Relaxed structures: Ia-3 Lu2O3(110) on Fm-3m PbSe(110)

2 cells of Lu2O3(110) on 6 of PbSe(110), with [001] along [1-1-1]; the film is strained by +4.0% and +4.0% in the plane and −3.0% along its normal. The learned potential PET-MAD placed the film on the substrate, for up to three pairs of terminations. DFT then relaxed up to 6 Å on each side of the interface, with the rest of the substrate held and the rest of the film rigid, and the same atoms of each slab alone.

The interface (80 Lu, 120 O, 66 Pb and 66 Se atoms), relaxed in r2SCAN+rVV10:
332
Lattice="8.6904 6.145 0 -8.6904 12.2901 0 0 0 53.76" pbc="T T F"
Se -0.003 2.986 6.713
Se -4.348 9.131 6.713
Se -0.003 9.132 6.713
Se 4.342 9.131 6.713
Se -4.348 15.276 6.713
Se -0.003 15.276 6.713
Pb 0.002 0.197 6.751
Pb -4.344 6.342 6.751
Pb 0.002 6.342 6.751
Pb 4.347 6.342 6.751
Pb -4.344 12.487 6.751
Pb 0.002 12.487 6.751
Pb -2.175 3.083 8.657
Pb 2.17 3.083 8.657
Se -2.171 6.138 8.681
Se 2.174 6.138 8.681
Se 6.519 6.138 8.681
Pb -6.521 9.228 8.657
Pb -2.175 9.228 8.657
Pb 2.17 9.228 8.657
Se -6.516 12.283 8.681
Se -2.171 12.283 8.681
Se 2.174 12.283 8.681
Pb -2.175 15.373 8.657
Pb 0.001 0.026 11.065
Se 0.002 3.039 11.066
Pb -4.344 6.171 11.065
Pb 0.001 6.171 11.065
Pb 4.347 6.171 11.065
Se -4.343 9.184 11.066
Se 0.002 9.184 11.066
Se 4.347 9.184 11.066
Pb -4.344 12.316 11.065
Pb 0.001 12.316 11.065
Se -4.343 15.33 11.066
Se 0.002 15.33 11.066
Pb -2.173 3.072 13.147
Pb 2.173 3.072 13.147
Se -2.173 6.145 13.147
Se 2.173 6.145 13.147
Se 6.518 6.145 13.147
Pb -6.518 9.217 13.147
Pb -2.173 9.217 13.147
Pb 2.173 9.217 13.147
Se -6.518 12.29 13.147
Se -2.173 12.29 13.147
Se 2.173 12.29 13.147
Pb -2.173 15.363 13.147
Pb 0 0 15.319
Se 0 3.072 15.319
Se 4.345 3.073 15.319
Pb -4.345 6.145 15.319
Pb 0 6.145 15.319
Pb 4.345 6.145 15.319
Se -4.345 9.217 15.319
Se 0 9.217 15.319
Se 4.345 9.217 15.319
Pb -4.345 12.29 15.319
Pb 0 12.29 15.319
Se 0 15.363 15.319
Pb -2.173 3.072 17.492
Pb 2.173 3.072 17.492
Se -2.173 6.145 17.492
Se 2.173 6.145 17.492
Se 6.518 6.145 17.492
Pb -6.518 9.217 17.492
Pb -2.173 9.217 17.492
Pb 2.173 9.217 17.492
Se -6.518 12.29 17.492
Se -2.173 12.29 17.492
Se 2.173 12.29 17.492
Pb -2.173 15.363 17.492
Pb 0 0 19.665
Se 0 3.072 19.665
Se 4.345 3.073 19.665
Pb -4.345 6.145 19.665
Pb 0 6.145 19.665
Pb 4.345 6.145 19.665
Se -4.345 9.217 19.665
Se 0 9.217 19.665
Se 4.345 9.217 19.665
Pb -4.345 12.29 19.665
Pb 0 12.29 19.665
Se 0 15.363 19.665
Pb -2.173 3.072 21.837
Pb 2.173 3.072 21.837
Se -2.173 6.145 21.837
Se 2.173 6.145 21.837
Se 6.518 6.145 21.837
Pb -6.518 9.218 21.837
Pb -2.173 9.217 21.837
Pb 2.173 9.217 21.837
Se -6.518 12.29 21.837
Se -2.173 12.29 21.837
Se 2.173 12.29 21.837
Pb -2.173 15.363 21.837
Pb 0 18.4 23.825
Se 0.007 3.106 23.914
Se 4.306 3.084 23.959
Pb -0.037 6.139 23.965
Pb -4.329 6.151 24.021
Pb 4.225 6.191 23.988
Se -4.308 9.235 23.998
Se 4.33 9.217 23.988
Pb -4.236 12.227 23.993
Pb 0.024 12.233 23.957
Se -0.004 15.391 23.951
Se -0.017 9.244 24.053
Pb -2.188 3.115 26.115
Se -6.459 12.292 26.123
Se 2.174 12.318 26.125
Pb 2.257 3.168 26.204
Se -2.177 6.151 26.174
Se 6.474 6.157 26.158
Pb -6.443 9.162 26.153
Pb -2.294 15.262 26.172
Se 2.218 6.207 26.318
Pb 2.072 9.278 26.439
Se -2.259 12.247 26.398
Pb -2.02 9.172 26.555
Pb 0.008 18.361 27.915
Pb 4.307 12.22 28.008
Pb 4.37 6.159 28.145
Se 4.327 3.251 28.194
Pb -4.456 12.013 28.171
Se -0.115 15.571 28.157
Se 0.013 2.751 28.312
Se 4.486 9.345 28.255
Se -4.469 9.185 28.44
Se 0.102 9.363 28.591
Pb 0.401 13.05 29.073
Pb -0.552 5.222 29.183
O 1.317 5.39 30.641
Lu 7.332 7.858 30.748
O 2.955 11.342 30.712
O -1.288 13.026 30.672
O -5.683 14.233 30.747
O 1.386 14.391 30.75
Lu -1.433 10.731 30.767
O -1.444 4.024 30.903
Lu 0.568 16.484 30.925
O 7.646 5.682 30.981
Lu 0.595 7.529 30.973
Lu 4.967 10.413 30.963
Lu -3.663 13.54 30.992
Lu 3.316 4.046 31.052
O -3.316 6.355 31.098
O -3.4 11.294 31.099
O 5.379 8.175 31.214
Lu 3.348 13.403 31.151
O -1.124 8.737 31.336
O -3.355 15.564 31.276
O 1.965 8.406 32.214
O -6.765 11.387 32.151
O -0.084 2.04 32.36
Lu 0.11 4.345 32.375
O -0.102 11.226 32.356
Lu 0.07 13.47 32.354
Lu 6.346 4.599 32.506
O 4.336 5.564 32.461
O -4.304 8.626 32.535
Lu 2.057 10.643 32.546
Lu -6.638 13.644 32.532
Lu -2.341 7.538 32.57
O -0.291 15.711 32.642
O -0.226 6.525 32.687
O 2.201 3.631 32.832
Lu 4.072 7.743 32.812
Lu -4.617 10.814 32.788
O 4.155 10.046 32.898
O 2.194 12.866 32.908
O -4.516 13.093 32.909
Lu 0.794 17.007 34.145
O -1.026 3.945 34.171
O -3.41 6.474 34.23
Lu 0.799 7.809 34.177
O -1.051 13.149 34.166
O -3.38 15.736 34.21
Lu 3.471 4.702 34.339
O 7.358 5.576 34.299
Lu -0.934 1.621 34.355
Lu -5.228 7.785 34.378
O 5.563 8.094 34.43
O -1.34 8.632 34.357
Lu -0.944 10.811 34.361
O -3.133 11.159 34.414
O 2.834 6.902 34.518
O 1.197 9.947 34.505
O -5.863 9.986 34.511
O -7.491 12.989 34.502
Lu 5.473 10.428 34.581
Lu -3.218 13.517 34.58
O 2.036 3.848 35.791
O 2.036 13.065 35.791
O 0.061 6.719 35.873
Lu -2.161 7.335 35.886
O 0.061 15.936 35.873
Lu -2.161 16.553 35.886
O 3.882 9.844 36.007
O -4.808 12.917 36.007
Lu -0.12 4.498 36.102
Lu 4.224 7.571 36.104
Lu -4.467 10.644 36.104
Lu -0.119 13.716 36.102
O 4.568 5.293 36.202
O -4.122 8.366 36.202
Lu 1.921 1.663 36.32
O -0.302 2.281 36.333
Lu 1.921 10.881 36.32
O -0.302 11.498 36.333
O -2.276 5.152 36.414
O -2.276 14.369 36.414
Lu 2.981 4.711 37.645
Lu 2.981 13.928 37.645
O 7.252 5.205 37.692
O 5.623 8.246 37.683
O -1.439 8.278 37.692
O -3.067 11.319 37.683
O 2.896 7.056 37.807
O -5.795 10.128 37.807
Lu 0.699 7.385 37.861
O 1.119 9.562 37.911
Lu 5.005 10.427 37.859
O -7.571 12.634 37.911
Lu -3.685 13.5 37.859
Lu 0.699 16.603 37.861
O 3.149 2.526 38.036
O 0.826 5.065 38.028
O 3.149 11.743 38.036
O 0.826 14.282 38.028
Lu 7.635 7.357 38.073
Lu -1.056 10.429 38.073
O -2.398 5.318 39.304
O -2.398 14.535 39.304
O 4.247 5.062 39.383
Lu 4.407 7.368 39.396
O -4.443 8.134 39.383
Lu -4.283 10.441 39.396
O 0.028 2.51 39.517
O 0.028 11.727 39.517
Lu -2.293 7.572 39.615
Lu 2.055 10.641 39.614
Lu -6.635 13.714 39.614
Lu -2.293 16.789 39.615
O 4.08 9.558 39.712
O -4.611 12.63 39.712
Lu -0.3 4.7 39.834
O -0.144 7.008 39.847
Lu -0.3 13.917 39.834
O -0.144 16.226 39.847
O 6.503 6.753 39.927
O -2.187 9.826 39.927
O 3.278 7.004 41.202
O 0.954 9.546 41.194
O -5.413 10.076 41.202
Lu 5.164 10.857 41.156
O -7.736 12.618 41.194
Lu -3.526 13.929 41.156
O 2.985 2.509 41.317
O 2.985 11.726 41.317
Lu -0.896 1.64 41.372
Lu 3.405 4.684 41.37
O 1.209 5.015 41.424
Lu -5.285 7.756 41.37
Lu -0.896 10.858 41.372
O 1.209 14.233 41.424
O -1.518 3.825 41.547
O -3.143 6.862 41.54
O -1.518 13.043 41.547
O -3.143 16.08 41.54
Lu 1.123 7.359 41.584
Lu 1.123 16.576 41.584
O 6.401 6.906 42.816
O -2.289 9.978 42.816
O 4.421 9.799 42.902
Lu 2.199 10.4 42.928
O -4.269 12.872 42.902
Lu -6.492 13.472 42.928
Lu -0.115 4.509 43.139
O -0.465 6.768 43.062
Lu 4.22 7.569 43.116
Lu -4.47 10.642 43.116
Lu -0.115 13.726 43.139
O -0.465 15.985 43.062
O 0.24 2.234 43.216
O 0.24 11.452 43.216
Lu 6.26 4.76 43.326
Lu -2.43 7.832 43.326
O 4.031 5.349 43.394
O -4.66 8.422 43.394
O 2.058 8.202 43.472
O -6.633 11.274 43.472
O 2.95 2.163 44.722
Lu 7.382 7.824 44.727
Lu -1.309 10.896 44.727
O 2.95 11.38 44.722
O -1.433 3.949 44.815
O 1.287 5.168 44.787
O -1.433 13.166 44.815
O 1.287 14.386 44.787
Lu 5.077 10.459 44.949
Lu -3.613 13.531 44.949
O -3.235 6.546 45.025
O 5.166 8.16 45.028
O -3.525 11.232 45.028
O -3.235 15.764 45.025
O 7.483 5.582 45.116
Lu 0.648 7.33 45.06
O -1.207 8.655 45.116
Lu 0.648 16.548 45.06
Lu 3.329 4.375 45.334
Lu 3.329 13.593 45.334
O -0.01 2.023 46.361
Lu 0.168 4.25 46.4
O 2.009 8.382 46.352
O -0.01 11.241 46.361
O -6.682 11.454 46.352
Lu 0.168 13.468 46.4
Lu -2.271 7.585 46.534
Lu -2.271 16.803 46.534
Lu 2.115 1.503 46.553
Lu 2.115 10.72 46.553
O 4.561 5.714 46.663
O -0.582 6.296 46.694
Lu 3.983 7.866 46.699
O -4.13 8.786 46.663
Lu -4.707 10.938 46.699
O -0.582 15.514 46.694
O 4.231 9.991 46.877
O -4.459 13.063 46.877
O 2.135 3.621 46.964
O 2.135 12.838 46.964

The strained slab of Ia-3 Lu2O3(110) alone (80 Lu and 120 O atoms), relaxed in r2SCAN+rVV10:
200
Lattice="8.6904 6.145 0 -8.6904 12.2901 0 0 0 30.24" pbc="T T F"
O 2.945 11.242 7.029
O -5.745 14.315 7.029
O 1.439 5.369 7.135
O 1.439 14.587 7.134
O -1.513 3.844 7.208
Lu 7.161 7.83 7.185
Lu -1.529 10.902 7.185
O -1.513 13.061 7.208
O 7.597 5.662 7.304
Lu 0.59 7.316 7.34
O -1.093 8.735 7.304
Lu 4.986 10.48 7.342
Lu -3.705 13.552 7.342
Lu 0.59 16.534 7.34
O 5.16 8.176 7.393
O -3.53 11.248 7.393
Lu 3.231 4.133 7.483
O -3.393 6.405 7.465
Lu 3.231 13.35 7.483
O -3.393 15.623 7.466
O 1.903 8.366 8.538
O -6.788 11.438 8.538
Lu 0.027 4.31 8.589
Lu 0.027 13.528 8.589
O -0.132 2.001 8.703
O -0.132 11.219 8.703
Lu 6.322 4.562 8.809
O 4.339 5.577 8.836
Lu -2.369 7.634 8.809
O -4.352 8.65 8.836
Lu 2.028 10.615 8.863
Lu -6.663 13.688 8.863
O -0.32 6.532 9.002
O -0.32 15.749 9.002
Lu 4.014 7.749 9.129
Lu -4.676 10.821 9.129
O 2.18 3.604 9.224
O 4.149 10.055 9.235
O 2.18 12.822 9.224
O -4.541 13.128 9.235
O -1.036 3.96 10.486
O -3.387 6.518 10.521
Lu 0.774 7.826 10.499
O -1.036 13.177 10.486
O -3.387 15.735 10.521
Lu 0.774 17.044 10.499
O 7.342 5.595 10.63
O -1.349 8.667 10.63
Lu -0.945 1.636 10.7
Lu 3.46 4.719 10.689
Lu -5.23 7.791 10.689
O 5.55 8.106 10.722
Lu -0.945 10.854 10.7
O -3.141 11.179 10.722
O 1.191 9.944 10.841
O -7.5 13.017 10.841
O 2.813 6.924 10.854
O -5.877 9.996 10.854
Lu 5.482 10.46 10.896
Lu -3.209 13.533 10.896
O 2.034 3.87 12.113
O 2.034 13.087 12.113
O 0.059 6.74 12.195
Lu -2.163 7.357 12.208
O 0.059 15.958 12.195
Lu -2.163 16.575 12.208
O 3.88 9.866 12.328
O -4.81 12.939 12.328
Lu -0.122 4.52 12.424
Lu 4.222 7.593 12.426
Lu -4.469 10.666 12.426
Lu -0.121 13.738 12.424
O 4.566 5.315 12.523
O -4.124 8.387 12.523
Lu 1.919 1.685 12.641
Lu 1.919 10.902 12.641
O -0.304 2.303 12.655
O -2.278 5.173 12.736
O -0.304 11.52 12.655
O -2.278 14.391 12.736
Lu 2.979 4.732 13.967
O 7.25 5.227 14.013
O -1.441 8.3 14.013
O 5.621 8.268 14.004
O -3.069 11.341 14.004
Lu 2.979 13.95 13.967
O 2.894 7.078 14.129
O -5.797 10.15 14.129
Lu 0.697 7.407 14.182
O 1.117 9.584 14.233
Lu 5.003 10.449 14.181
O -7.573 12.656 14.233
Lu -3.687 13.522 14.181
Lu 0.697 16.625 14.182
O 0.824 5.087 14.35
O 0.824 14.304 14.35
O 3.147 2.547 14.357
Lu 7.633 7.379 14.394
Lu -1.058 10.451 14.394
O 3.147 11.765 14.357
O -2.4 5.339 15.625
O -2.4 14.557 15.625
O 4.245 5.084 15.705
Lu 4.405 7.39 15.717
O -4.445 8.156 15.705
Lu -4.285 10.463 15.717
O 0.025 2.532 15.839
O 0.026 11.749 15.839
Lu 6.395 4.521 15.937
Lu -2.295 7.594 15.937
Lu 2.053 10.663 15.936
Lu -6.637 13.736 15.936
O 4.078 9.58 16.034
O -4.613 12.652 16.034
Lu -0.302 4.722 16.155
O 6.501 6.775 16.249
O -0.146 7.03 16.169
O -2.189 9.847 16.249
Lu -0.302 13.939 16.155
O -0.146 16.248 16.169
O 3.276 7.026 17.524
O 0.952 9.567 17.515
O -5.415 10.098 17.524
Lu 5.162 10.879 17.478
O -7.738 12.64 17.515
Lu -3.528 13.951 17.478
O 2.983 2.53 17.639
O 2.983 11.748 17.639
Lu -0.898 1.662 17.693
Lu 3.403 4.706 17.692
O 1.207 5.037 17.746
Lu -5.287 7.778 17.692
Lu -0.898 10.88 17.693
O 1.207 14.254 17.746
O -1.52 3.847 17.869
O -3.146 6.884 17.862
Lu 1.121 7.381 17.906
O -1.52 13.065 17.869
O -3.146 16.102 17.862
Lu 1.121 16.598 17.906
O 6.399 6.928 19.137
O -2.291 10 19.137
O 4.419 9.821 19.224
Lu 2.197 10.422 19.25
O -4.271 12.894 19.224
Lu -6.494 13.494 19.25
O -0.467 6.789 19.384
Lu 4.218 7.591 19.437
Lu -4.472 10.663 19.437
O -0.467 16.007 19.384
O 0.238 2.256 19.538
Lu -0.117 4.531 19.46
O 0.238 11.474 19.538
Lu -0.117 13.748 19.46
Lu 6.258 4.782 19.648
Lu -2.432 7.854 19.648
O 4.029 5.371 19.715
O -4.662 8.443 19.715
O 2.056 8.223 19.794
O -6.635 11.296 19.794
O 2.948 2.184 21.044
Lu 7.38 7.845 21.049
Lu -1.31 10.918 21.049
O 2.948 11.402 21.044
O -1.435 3.971 21.137
O 1.285 5.19 21.109
O -1.435 13.188 21.137
O 1.285 14.408 21.109
O -3.237 6.568 21.347
Lu 5.075 10.481 21.27
Lu -3.615 13.553 21.27
O -3.237 15.785 21.347
O 7.481 5.604 21.438
Lu 0.646 7.352 21.381
O 5.164 8.182 21.35
O -1.209 8.677 21.438
O -3.527 11.254 21.35
Lu 0.646 16.569 21.381
Lu 3.327 4.397 21.656
Lu 3.327 13.615 21.656
O -0.012 2.045 22.682
Lu 0.166 4.272 22.721
O 2.007 8.404 22.674
O -0.012 11.263 22.682
O -6.684 11.476 22.674
Lu 0.166 13.49 22.721
Lu 2.113 1.524 22.874
Lu -2.273 7.607 22.855
Lu 2.113 10.742 22.874
Lu -2.273 16.825 22.855
O 4.559 5.736 22.984
O -0.584 6.318 23.016
Lu 3.981 7.888 23.021
O -4.132 8.808 22.984
Lu -4.709 10.96 23.021
O -0.584 15.536 23.016
O 4.229 10.013 23.199
O -4.461 13.085 23.199
O 2.133 3.643 23.286
O 2.133 12.86 23.286

The interface (80 Lu, 120 O, 66 Pb and 66 Se atoms), relaxed in r2SCAN+rVV10:
332
Lattice="8.6904 6.145 0 -8.6904 12.2901 0 0 0 53.76" pbc="T T F"
Pb 0.002 0.197 6.799
Se -0.003 2.986 6.762
Pb -4.344 6.342 6.799
Pb 0.002 6.342 6.799
Pb 4.347 6.342 6.799
Se -4.348 9.131 6.762
Se -0.003 9.132 6.762
Se 4.342 9.131 6.762
Pb -4.344 12.487 6.799
Pb 0.002 12.487 6.799
Se -4.348 15.276 6.762
Se -0.003 15.276 6.762
Pb -2.175 3.083 8.705
Pb 2.17 3.083 8.705
Se -2.171 6.138 8.73
Se 2.174 6.138 8.73
Se 6.519 6.138 8.73
Pb -6.521 9.228 8.705
Pb -2.175 9.228 8.705
Pb 2.17 9.228 8.705
Se -6.516 12.283 8.73
Se -2.171 12.283 8.73
Se 2.174 12.283 8.73
Pb -2.175 15.373 8.705
Pb 0.001 0.026 11.113
Se 0.002 3.039 11.114
Pb -4.344 6.171 11.113
Pb 0.001 6.171 11.113
Pb 4.347 6.171 11.113
Se -4.343 9.184 11.114
Se 0.002 9.184 11.114
Se 4.347 9.184 11.114
Pb -4.344 12.316 11.113
Pb 0.001 12.316 11.113
Se -4.343 15.33 11.114
Se 0.002 15.33 11.114
Pb -2.173 3.072 13.195
Pb 2.173 3.072 13.195
Se -2.173 6.145 13.195
Se 2.173 6.145 13.195
Se 6.518 6.145 13.195
Pb -6.518 9.217 13.195
Pb -2.173 9.217 13.195
Pb 2.173 9.217 13.195
Se -6.518 12.29 13.195
Se -2.173 12.29 13.195
Se 2.173 12.29 13.195
Pb -2.173 15.363 13.195
Pb 0 0 15.368
Se 0 3.072 15.368
Se 4.345 3.073 15.368
Pb -4.345 6.145 15.368
Pb 0 6.145 15.368
Pb 4.345 6.145 15.368
Se -4.345 9.217 15.368
Se 0 9.217 15.368
Se 4.345 9.217 15.368
Pb -4.345 12.29 15.368
Pb 0 12.29 15.368
Se 0 15.363 15.368
Pb -2.173 3.072 17.54
Pb 2.173 3.072 17.54
Se -2.173 6.145 17.54
Se 2.173 6.145 17.54
Se 6.518 6.145 17.54
Pb -6.518 9.217 17.54
Pb -2.173 9.217 17.54
Pb 2.173 9.217 17.54
Se -6.518 12.29 17.54
Se -2.173 12.29 17.54
Se 2.173 12.29 17.54
Pb -2.173 15.363 17.54
Pb 0 0 19.713
Se 0 3.072 19.713
Se 4.345 3.073 19.713
Pb -4.345 6.145 19.713
Pb 0 6.145 19.713
Pb 4.345 6.145 19.713
Se -4.345 9.217 19.713
Se 0 9.217 19.713
Se 4.345 9.217 19.713
Pb -4.345 12.29 19.713
Pb 0 12.29 19.713
Se 0 15.363 19.713
Pb -2.173 3.072 21.886
Pb 2.173 3.072 21.886
Se -2.173 6.145 21.886
Se 2.173 6.145 21.886
Se 6.518 6.145 21.886
Pb -6.518 9.218 21.886
Pb -2.173 9.217 21.886
Pb 2.173 9.217 21.886
Se -6.518 12.29 21.886
Se -2.173 12.29 21.886
Se 2.173 12.29 21.886
Pb -2.173 15.363 21.886
Pb -4.32 6.118 23.896
Se -0.019 3.075 24.018
Pb 4.353 6.071 24.001
Se -4.389 9.231 23.974
Se 0.069 9.198 24.012
Se 4.349 9.234 24.019
Pb -4.379 12.289 23.966
Pb -0.051 12.342 24.032
Se -0.052 15.346 24.008
Pb 0 18.43 24.046
Se 4.286 3.07 24.106
Pb 0.132 6.094 24.093
Se 6.532 6.137 26.113
Pb -2.115 9.262 26.139
Pb -2.143 3.07 26.215
Se 2.135 12.266 26.192
Pb 2.093 15.361 26.188
Se -2.066 6.134 26.29
Pb 2.163 9.131 26.269
Se -6.518 12.229 26.276
Se 2.131 6.103 26.413
Se -2.088 12.32 26.373
Pb 2.216 2.996 26.581
Pb -2.433 15.382 26.56
Pb -0.038 18.199 27.955
Se -4.302 9.018 28.106
Pb 0.103 12.35 28.103
Pb -4.238 6.227 28.162
Se -0.068 9.26 28.169
Pb 0.049 6.028 28.336
Se -0.013 15.4 28.43
Se 4.371 9.512 28.454
Se 4.182 3.03 28.593
Se -0.216 3.126 28.564
Pb -4.187 11.608 29.03
Pb 5.379 7.122 29.229
O 3.659 6.983 30.619
O -5.132 10.329 30.667
Lu -0.34 1.305 30.838
O -3.492 6.543 30.816
O 1.624 9.932 30.826
Lu -0.446 10.315 30.819
O -2.476 11.645 30.797
O -6.992 12.956 30.779
Lu -2.87 4.482 30.972
Lu 1.588 7.754 31.015
Lu -2.806 14.008 30.998
Lu -5.126 8.094 31.126
O 6.252 8.346 31.068
Lu -7.213 10.788 31.109
Lu 3.532 4.837 31.176
O 1.414 5.595 31.221
O -3.366 15.965 31.19
O -0.566 8.313 31.33
O 1.515 14.803 31.341
O -0.619 17.712 31.291
O -1.486 5.209 32.388
Lu -4.017 11.048 32.386
O 0.251 2.272 32.547
Lu -2.074 7.394 32.524
Lu 4.637 7.862 32.475
O 0.164 11.459 32.505
O -4.074 13.314 32.539
O -1.397 14.507 32.456
O 4.573 10.167 32.566
Lu -2.034 16.745 32.612
O 2.717 3.571 32.749
O -3.891 8.788 32.707
Lu 2.349 10.623 32.654
O 2.762 12.786 32.728
Lu -6.314 13.673 32.66
Lu 0.626 4.454 32.834
O 4.73 5.721 32.838
O 2.489 8.261 32.854
O -6.176 11.376 32.913
Lu 0.647 13.629 32.857
O -0.801 8.5 34.102
O -0.745 17.765 34.145
Lu -2.623 4.405 34.212
O 5.896 8.264 34.199
O -2.798 11.347 34.172
Lu -2.595 13.648 34.22
O 1.673 5.708 34.348
Lu -0.628 1.553 34.449
Lu 3.699 4.621 34.432
Lu -4.995 7.7 34.408
Lu -0.648 10.755 34.426
O 1.693 14.921 34.365
O -2.968 6.622 34.457
O -2.946 15.849 34.505
Lu 1.32 7.907 34.644
O -0.553 3.842 34.714
O 1.496 10.197 34.653
Lu -7.344 10.989 34.672
O -0.537 13.03 34.729
O -7.178 13.29 34.666
O 2.601 3.532 35.995
Lu 6.811 4.843 35.958
Lu -1.88 7.916 35.958
O 4.924 10.208 36.004
O 2.601 12.75 35.995
O -3.766 13.28 36.004
O 4.632 5.713 36.119
O -4.059 8.785 36.119
Lu 0.751 4.844 36.173
Lu 5.052 7.888 36.172
O 2.856 8.219 36.226
Lu -3.639 10.96 36.172
O -5.835 11.292 36.226
Lu 0.751 14.062 36.173
O 0.129 7.029 36.349
O 7.194 6.994 36.342
O -1.497 10.066 36.342
O 0.129 16.247 36.349
Lu 2.77 10.563 36.386
Lu -5.921 13.635 36.386
O -0.663 3.979 37.616
O -0.663 13.197 37.616
Lu 3.831 4.394 37.711
O -2.638 6.85 37.698
Lu -4.859 7.467 37.711
O -2.638 16.068 37.698
O 1.183 9.976 37.831
O -7.507 13.048 37.831
Lu -2.818 4.63 37.927
Lu 1.525 7.703 37.929
Lu -7.165 10.775 37.929
Lu -2.818 13.847 37.927
O 1.87 5.424 38.026
O 1.87 14.642 38.026
Lu -0.778 1.794 38.145
Lu -0.778 11.012 38.145
O 5.69 8.557 38.158
O 3.715 11.428 38.239
O -3 11.63 38.158
O -4.975 14.501 38.239
Lu 0.282 4.842 39.47
O 4.553 5.337 39.517
O -4.137 8.409 39.517
O 2.924 8.378 39.508
O -5.766 11.45 39.508
Lu 0.282 14.06 39.47
O 0.197 7.187 39.632
O 0.197 16.405 39.632
O 7.111 6.621 39.736
Lu -2 7.517 39.686
O -1.579 9.693 39.736
Lu 2.307 10.559 39.684
Lu -6.384 13.631 39.684
Lu -2 16.734 39.686
O 0.451 2.657 39.86
O -1.873 5.196 39.853
Lu 4.936 7.488 39.898
Lu -3.754 10.561 39.898
O 0.451 11.875 39.86
O -1.873 14.414 39.853
O 3.594 11.594 41.129
O -5.096 14.667 41.129
O 1.549 5.193 41.208
Lu 1.709 7.5 41.221
Lu -6.982 10.572 41.221
O 1.549 14.411 41.208
O 6.019 8.786 41.342
O -2.671 11.859 41.342
Lu -0.644 1.555 41.439
Lu 3.699 4.631 41.44
Lu -4.992 7.703 41.44
Lu -0.644 10.773 41.439
O 1.381 9.689 41.537
O -7.31 12.762 41.537
Lu -2.999 4.831 41.659
O -2.843 7.14 41.672
Lu -2.999 14.049 41.659
O -2.843 16.357 41.672
O 3.805 6.884 41.752
O -4.886 9.957 41.752
Lu 2.479 1.785 42.999
O 6.928 6.581 43.022
O 0.555 7.139 43.034
O -1.762 9.653 43.022
Lu 2.479 11.002 42.999
O 0.555 16.357 43.034
O 0.276 2.64 43.163
Lu 0.705 4.814 43.187
Lu 5.075 7.936 43.207
Lu -3.615 11.008 43.207
O 0.276 11.858 43.163
Lu 0.705 14.031 43.187
O -1.493 5.151 43.251
O -1.493 14.369 43.251
O 2.878 3.956 43.41
Lu -1.584 7.448 43.394
O 4.485 10.098 43.369
O -4.206 13.17 43.369
O 2.878 13.174 43.41
Lu -1.584 16.666 43.394
O 3.607 7.096 44.672
O 1.656 9.887 44.674
O -5.084 10.168 44.672
O -7.034 12.96 44.674
Lu -0.572 1.31 44.78
Lu -0.572 10.528 44.78
O -3.172 6.841 44.907
O -3.172 16.058 44.907
Lu -2.8 4.54 45.122
Lu 1.466 7.69 45.057
O 6.184 8.473 45.07
Lu -7.224 10.763 45.057
O -2.506 11.546 45.07
Lu -2.8 13.758 45.122
O 1.295 5.45 45.203
O 1.295 14.667 45.203
Lu 3.548 4.83 45.341
Lu -5.143 7.902 45.341
O -0.698 8.335 45.369
O -0.698 17.553 45.369
O 0.183 2.241 46.54
Lu 4.441 7.907 46.455
O 4.387 10.127 46.473
Lu -4.25 10.979 46.455
O 0.183 11.459 46.54
O -4.304 13.199 46.473
Lu -2.116 7.443 46.589
Lu 2.314 10.532 46.598
Lu -6.377 13.605 46.598
Lu -2.116 16.661 46.589
O 2.594 3.542 46.74
O -1.354 5.39 46.663
O 2.594 12.76 46.74
O -1.354 14.608 46.663
Lu 0.542 4.251 46.755
O 5.019 5.816 46.823
O -3.671 8.888 46.823
Lu 0.542 13.469 46.755
O 2.35 8.325 46.911
O -6.34 11.398 46.911
